Relaxed crystal structures

MgBe2As2 (P-3m1), relaxed in HSE06:
{"group": "P-3m1", "cell": {"a": 3.773, "c": 6.412}, "sites": [["Mg", "1a", 0, 0, 0], ["Be", "2d", "1/3", "2/3", 0.3741], ["As", "2d", "1/3", "2/3", 0.7354]]}

CaGa2As2 (R-3m), relaxed in HSE06:
{"group": "R-3m", "cell": {"a": 3.993, "c": 25.128}, "sites": [["Ca", "3a", 0, 0, 0], ["Ga", "6c", 0, 0, 0.4512], ["As", "6c", 0, 0, 0.2564]]}

Li2ZrAs2 (P-3m1), relaxed in HSE06:
{"group": "P-3m1", "cell": {"a": 3.965, "c": 6.778}, "sites": [["Zr", "1a", 0, 0, 0], ["Li", "2d", "1/3", "2/3", 0.3755], ["As", "2d", "1/3", "2/3", 0.7724]]}

SrSn2As2 (R-3m), relaxed in HSE06:
{"group": "R-3m", "cell": {"a": 4.235, "c": 27.003}, "sites": [["Sr", "3a", 0, 0, 0], ["Sn", "6c", 0, 0, 0.2095], ["As", "6c", 0, 0, 0.4072]]}

Si2As2Te (Imm2), relaxed in HSE06:
{"group": "Imm2", "cell": {"a": 11.76, "b": 3.782, "c": 5.644}, "sites": [["Si", "4c", 0.3254, 0, 0], ["As", "4c", 0.1596, 0, 0.7587], ["Te", "2b", 0, 0.5, 0.2434]]}

MoAs2Te2 (P3m1), relaxed in HSE06:
{"group": "P3m1", "cell": {"a": 3.538, "c": 13.388}, "sites": [["Mo", "1b", "1/3", "2/3", 0], ["Te", "1a", 0, 0, 0.1328], ["Te", "1a", 0, 0, 0.8672], ["As", "1b", "1/3", "2/3", 0.4361], ["As", "1c", "2/3", "1/3", 0.5387]]}

MoAs2Te2 (P3m1), relaxed in r2SCAN:
{"group": "P3m1", "cell": {"a": 3.574, "c": 12.484}, "sites": [["Mo", "1b", "1/3", "2/3", 0], ["Te", "1a", 0, 0, 0.1431], ["Te", "1a", 0, 0, 0.857], ["As", "1b", "1/3", "2/3", 0.4369], ["As", "1c", "2/3", "1/3", 0.5466]]}

MoSi2As2 (R3m), no spin, relaxed in HSE06:
{"group": "R3m", "cell": {"a": 3.625, "c": 25.438}, "sites": [["Mo", "3a", 0, 0, 0.3333], ["As", "3a", 0, 0, 0.0574], ["As", "3a", 0, 0, 0.9425], ["Si", "3a", 0, 0, 0.1495], ["Si", "3a", 0, 0, 0.8502]]}

MgZn2As2 (P-3m1), relaxed in HSE06:
{"group": "P-3m1", "cell": {"a": 4.077, "c": 6.688}, "sites": [["Mg", "1a", 0, 0, 0], ["Zn", "2d", "1/3", "2/3", 0.3713], ["As", "2d", "1/3", "2/3", 0.7617]]}

Mg2SnAs2 (P-3m1), relaxed in HSE06:
{"group": "P-3m1", "cell": {"a": 4.415, "c": 7.025}, "sites": [["Sn", "1a", 0, 0, 0], ["Mg", "2d", "1/3", "2/3", 0.3599], ["As", "2d", "1/3", "2/3", 0.7485]]}

Be2SnAs2 (P-3m1), relaxed in HSE06:
{"group": "P-3m1", "cell": {"a": 3.842, "c": 7.077}, "sites": [["Be", "2d", "1/3", "2/3", 0.378], ["Sn", "1a", 0, 0, 0], ["As", "2d", "1/3", "2/3", 0.7126]]}

Mg2GeAs2 (Cm), relaxed in HSE06:
{"group": "Cm", "cell": {"a": 7.781, "b": 4.31, "c": 6.661, "beta": 91.27}, "sites": [["Ge", "2a", 0.057, 0, 0.98], ["Mg", "2a", 0.6606, 0, 0.3321], ["Mg", "2a", 0.3335, 0, 0.6324], ["As", "2a", 0.3259, 0, 0.2243], ["As", "2a", 0.6546, 0, 0.7449]]}

ThCu2As2 (P-3m1), relaxed in HSE06:
{"group": "P-3m1", "cell": {"a": 4.169, "c": 6.638}, "sites": [["Th", "1a", 0, 0, 0], ["Cu", "2d", "1/3", "2/3", 0.3563], ["As", "2d", "1/3", "2/3", 0.738]]}

ThAg2As2 (P-3m1), relaxed in HSE06:
{"group": "P-3m1", "cell": {"a": 4.369, "c": 6.901}, "sites": [["Th", "1a", 0, 0, 0], ["Ag", "2d", "1/3", "2/3", 0.369], ["As", "2d", "1/3", "2/3", 0.7694]]}

ThAu2As2 (P-3m1), relaxed in r2SCAN:
{"group": "P-3m1", "cell": {"a": 4.387, "c": 6.832}, "sites": [["Th", "1a", 0, 0, 0], ["Au", "2d", "1/3", "2/3", 0.3187], ["As", "2d", "1/3", "2/3", 0.7497]]}

ThAg2As2 (R-3m), relaxed in HSE06:
{"group": "R-3m", "cell": {"a": 4.329, "c": 20.719}, "sites": [["Th", "3a", 0, 0, 0], ["Ag", "6c", 0, 0, 0.211], ["As", "6c", 0, 0, 0.4108]]}

ThAg2As2 (P63/mmc), relaxed in HSE06:
{"group": "P6_3/mmc", "cell": {"a": 4.295, "c": 14.35}, "sites": [["Th", "2b", 0, 0, 0.25], ["Ag", "4f", "1/3", "2/3", 0.9388], ["As", "4f", "1/3", "2/3", 0.1305]]}
